Relaxed structures: Cmcm YSi(111) on Pm-3m SrZrO3(110)

3 cells of YSi(111) on 4 of SrZrO3(110), with [1-10] along [1-10]; the film is strained by +4.7% and −1.4% in the plane and −0.2% along its normal. The learned potential PET-MAD placed the film on the substrate, for up to three pairs of terminations. DFT then relaxed up to 6 Å on each side of the interface, with the rest of the substrate held and the rest of the film rigid, and the same atoms of each slab alone.

The interface (84 O, 30 Si, 28 Sr, 30 Y and 28 Zr atoms), relaxed in r2SCAN+rVV10:
200
Lattice="0 5.8546 0 -16.5593 0 0 0 0 46.08" pbc="T T F"
O -14.485 4.827 6.576
O -10.345 4.827 6.576
O -6.205 4.827 6.576
O -2.065 4.827 6.576
O -16.557 2.68 7.285
O -12.417 2.68 7.285
O -8.277 2.68 7.285
O -4.138 2.68 7.285
Sr -12.418 0.119 7.433
Sr -8.278 0.119 7.433
Sr -4.138 0.119 7.433
Sr 0.002 0.119 7.433
Zr -14.488 3.133 7.488
Zr -10.348 3.133 7.488
Zr -6.208 3.133 7.488
Zr -2.068 3.133 7.488
O -14.488 1.164 8.647
O -10.348 1.164 8.647
O -6.208 1.164 8.647
O -2.068 1.164 8.647
O -14.491 4.005 9.248
O -10.351 4.005 9.248
O -6.211 4.005 9.248
O -2.071 4.005 9.248
Zr -14.489 0.033 10.325
Zr -10.349 0.033 10.325
Zr -6.209 0.033 10.325
Zr -2.07 0.033 10.325
O -12.419 5.761 10.366
O -8.279 5.761 10.366
O -4.139 5.761 10.366
O 0 5.761 10.366
Sr -12.42 3.079 10.531
Sr -8.28 3.079 10.531
Sr -4.14 3.079 10.531
Sr 0 3.079 10.531
O -14.489 1.464 11.841
O -10.35 1.464 11.841
O -6.21 1.464 11.841
O -2.07 1.464 11.841
O -14.489 4.391 11.841
O -10.35 4.391 11.841
O -6.21 4.391 11.841
O -2.07 4.391 11.841
Sr -12.419 0 13.305
Sr -8.28 0 13.305
Sr -4.14 0 13.305
Sr 0 0 13.305
Zr -14.489 2.927 13.305
O -12.419 2.927 13.305
Zr -10.35 2.927 13.305
O -8.28 2.927 13.305
Zr -6.21 2.927 13.305
O -4.14 2.927 13.305
Zr -2.07 2.927 13.305
O 0 2.927 13.305
O -14.489 1.464 14.768
O -10.35 1.464 14.768
O -6.21 1.464 14.768
O -2.07 1.464 14.768
O -14.489 4.391 14.768
O -10.35 4.391 14.768
O -6.21 4.391 14.768
O -2.07 4.391 14.768
Zr -14.489 0 16.232
O -12.419 0 16.232
Zr -10.35 0 16.232
O -8.28 0 16.232
Zr -6.21 0 16.232
O -4.14 0 16.232
Zr -2.07 0 16.232
O 0 0 16.232
Sr -12.419 2.927 16.232
Sr -8.28 2.927 16.232
Sr -4.14 2.927 16.232
Sr 0 2.927 16.232
O -14.489 1.464 17.696
O -10.35 1.464 17.696
O -6.21 1.464 17.696
O -2.07 1.464 17.696
O -14.489 4.391 17.696
O -10.35 4.391 17.696
O -6.21 4.391 17.696
O -2.07 4.391 17.696
Sr -12.419 0 19.159
Sr -8.28 0 19.159
Sr -4.14 0 19.159
Sr 0 0 19.159
Zr -14.489 2.927 19.159
O -12.419 2.927 19.159
Zr -10.35 2.927 19.159
O -8.28 2.927 19.159
Zr -6.21 2.927 19.159
O -4.14 2.927 19.159
Zr -2.07 2.927 19.159
O 0 2.927 19.159
O -14.489 1.464 20.623
O -10.35 1.464 20.623
O -6.21 1.464 20.623
O -2.07 1.464 20.623
O -14.489 4.391 20.623
O -10.35 4.391 20.623
O -6.21 4.391 20.623
O -2.07 4.391 20.623
O -16.555 0.217 21.901
Sr -4.111 3.039 21.931
Sr -8.424 2.875 22.026
Sr -0.048 2.899 21.972
Sr -12.423 2.971 22.037
Zr -10.352 0.027 22.116
Zr -2.036 0.011 22.133
O -8.295 0.217 22.082
O -4.128 5.68 22.145
Zr -14.553 5.826 22.089
Zr -6.218 5.844 22.088
O -12.447 5.648 22.15
O -6.548 4.051 23.165
O -10.563 1.783 23.273
O -1.655 4.229 23.363
O -14.88 4.214 23.494
O -14.439 1.225 23.745
O -2.08 1.31 23.728
O -6.082 1.088 23.837
O -10.183 4.627 23.771
O -4.132 3.135 24.393
O -8.285 2.577 24.799
Zr -6.21 2.993 24.778
O -12.47 3.24 24.798
Sr -12.437 5.785 24.76
Sr -8.221 0.011 24.889
Sr -4.079 0.049 24.912
Zr -10.343 2.839 25.018
Zr -14.491 2.888 25.015
Zr -2.145 3.073 24.985
Sr -16.51 5.823 25.056
O -0.12 2.502 25.361
O -6.046 4.679 25.817
O -10.61 1.073 25.89
O -1.96 4.894 26.032
O -14.858 4.037 26.585
Si -14.057 1.051 27.58
Si -3.094 2.624 27.633
Y -16.555 2.782 27.662
Si -8.673 4.739 27.738
Y -11.117 0.71 27.943
Y -5.753 4.477 27.922
Y -2.313 5.62 28.139
Si -5.008 1.416 28.281
Y -13.484 3.942 28.372
Y -7.94 1.89 28.531
Si -10.572 3.596 28.546
Si -16.008 5.753 28.583
Si -0.364 1.277 30.361
Y -13.973 0.944 30.526
Y -2.96 2.804 30.489
Si -5.921 3.154 30.473
Si -11.443 5.123 30.45
Y -8.487 4.799 30.59
Y -16.168 4.092 31.115
Y -5.133 0.13 31.151
Y -10.649 2.099 31.185
Si -13.236 3.725 31.346
Si -2.175 5.656 31.261
Si -7.71 1.75 31.384
Si -3.068 1.359 33.121
Si -8.588 3.31 33.121
Si -14.108 5.262 33.121
Y -0.104 1.03 33.307
Y -5.624 2.981 33.307
Y -11.144 4.933 33.307
Y -7.811 0.277 33.913
Y -13.33 2.228 33.913
Y -2.291 4.18 33.913
Si -10.364 1.899 34.096
Si -15.884 3.851 34.096
Si -4.845 5.802 34.096
Si -5.698 1.491 35.862
Si -11.218 3.443 35.862
Si -0.178 5.394 35.862
Y -2.748 1.153 36.053
Y -8.268 3.105 36.053
Y -13.788 5.056 36.053
Y -10.445 0.41 36.642
Y -15.964 2.361 36.642
Y -4.925 4.313 36.642
Si -7.488 0.089 36.815
Si -13.008 2.041 36.815
Si -1.968 3.992 36.815
Si -8.365 1.575 38.706
Si -13.885 3.527 38.706
Si -2.845 5.478 38.706
Y -5.374 1.321 38.757
Y -10.893 3.273 38.757
Y -16.413 5.224 38.757
Y -13.139 0.638 39.325
Y -2.1 2.59 39.325
Y -7.62 4.541 39.325
Si -10.248 0.28 39.571
Si -15.767 2.231 39.571
Si -4.728 4.183 39.571

The strained slab of Cmcm YSi(111) alone (30 Si and 30 Y atoms), relaxed in r2SCAN+rVV10:
60
Lattice="0 5.8546 0 -16.5593 0 0 0 0 25.6" pbc="T T F"
Si -14.132 0.972 6.832
Si -3.092 2.924 6.832
Si -8.612 4.875 6.832
Y -11.213 0.626 7.067
Y -0.174 2.577 7.067
Y -5.694 4.529 7.067
Y -7.935 1.885 7.637
Y -13.455 3.836 7.637
Y -2.415 5.788 7.637
Si -4.962 1.629 7.68
Si -10.481 3.58 7.68
Si -16.001 5.532 7.68
Si -0.339 1.193 9.591
Si -5.858 3.144 9.591
Si -11.378 5.096 9.591
Y -13.943 0.872 9.748
Y -2.904 2.823 9.748
Y -8.423 4.774 9.748
Y -5.077 0.121 10.338
Y -10.596 2.072 10.338
Y -16.116 4.024 10.338
Si -7.653 1.729 10.537
Si -13.173 3.681 10.537
Si -2.134 5.632 10.537
Si -2.999 1.321 12.309
Si -8.518 3.272 12.309
Si -14.038 5.224 12.309
Y -0.035 0.992 12.495
Y -5.555 2.943 12.495
Y -11.074 4.895 12.495
Y -7.741 0.239 13.102
Y -13.261 2.191 13.102
Y -2.221 4.142 13.102
Si -10.295 1.861 13.285
Si -15.815 3.813 13.285
Si -4.775 5.765 13.285
Si -5.628 1.453 15.05
Si -11.148 3.405 15.05
Si -0.109 5.356 15.05
Y -2.679 1.115 15.242
Y -8.198 3.067 15.242
Y -13.718 5.019 15.242
Y -10.375 0.372 15.83
Y -15.895 2.323 15.83
Y -4.856 4.275 15.83
Si -7.418 0.051 16.003
Si -12.938 2.003 16.003
Si -1.899 3.954 16.003
Y -5.304 1.283 17.945
Si -8.296 1.537 17.894
Y -10.824 3.235 17.945
Si -13.816 3.489 17.894
Y -16.344 5.186 17.945
Si -2.776 5.441 17.894
Y -13.07 0.601 18.514
Y -2.03 2.552 18.514
Y -7.55 4.504 18.514
Si -10.178 0.242 18.759
Si -15.698 2.193 18.759
Si -4.659 4.145 18.759
